Relaxed crystal structures

Li2TmPd2 (I4/mmm), relaxed in r2SCAN:
{"group": "I4/mmm", "cell": {"a": 3.37, "c": 14.99}, "sites": [["Li", "4e", 0, 0, 0.202], ["Tm", "2a", 0, 0, 0], ["Pd", "4e", 0, 0, 0.3933]]}

Li3Pd3Be2 (P-62m), relaxed in r2SCAN:
{"group": "P-62m", "cell": {"a": 6.458, "c": 2.769}, "sites": [["Li", "3f", 0.2401, 0, 0], ["Pd", "3g", 0.5825, 0, 0.5], ["Be", "2c", "1/3", "2/3", 0]]}

Li3Pd3Be2 (P4mm), relaxed in r2SCAN:
{"group": "P4mm", "cell": {"a": 2.899, "c": 12.164}, "sites": [["Pd", "1a", 0, 0, 0], ["Be", "1b", 0.5, 0.5, 0.0959], ["Be", "1a", 0, 0, 0.1974], ["Pd", "1b", 0.5, 0.5, 0.292], ["Li", "1a", 0, 0, 0.4288], ["Pd", "1b", 0.5, 0.5, 0.5545], ["Li", "1a", 0, 0, 0.6801], ["Li", "1b", 0.5, 0.5, 0.8622]]}

Li3PdCu3 (P63/m), relaxed in r2SCAN:
{"group": "P6_3/m", "cell": {"a": 6.962, "c": 4.211}, "sites": [["Li", "6h", 0.4674, 0.092, 0.25], ["Pd", "2c", "1/3", "2/3", 0.25], ["Cu", "6h", 0.054, 0.8249, 0.25]]}

Li4PdSn (Cmcm), relaxed in r2SCAN:
{"group": "Cmcm", "cell": {"a": 5.349, "b": 15.668, "c": 4.544}, "sites": [["Li", "8g", 0.2453, 0.0401, 0.25], ["Li", "8g", 0.248, 0.2075, 0.25], ["Pd", "4c", 0, 0.8806, 0.25], ["Sn", "4c", 0, 0.3717, 0.25]]}

Li3PdCu3 (I4mm), relaxed in r2SCAN:
{"group": "I4mm", "cell": {"a": 2.973, "c": 20.613}, "sites": [["Pd", "2a", 0, 0, 0], ["Li", "2a", 0, 0, 0.5688], ["Cu", "2a", 0, 0, 0.1378], ["Cu", "2a", 0, 0, 0.7008], ["Cu", "2a", 0, 0, 0.2628], ["Li", "2a", 0, 0, 0.8349], ["Li", "2a", 0, 0, 0.4296]]}

Li4PdSn (P3m1), relaxed in r2SCAN:
{"group": "P3m1", "cell": {"a": 4.541, "c": 5.531}, "sites": [["Pd", "1a", 0, 0, 0], ["Sn", "1b", "1/3", "2/3", 0.1554], ["Li", "1c", "2/3", "1/3", 0.3095], ["Li", "1a", 0, 0, 0.4796], ["Li", "1b", "1/3", "2/3", 0.6746], ["Li", "1c", "2/3", "1/3", 0.8616]]}
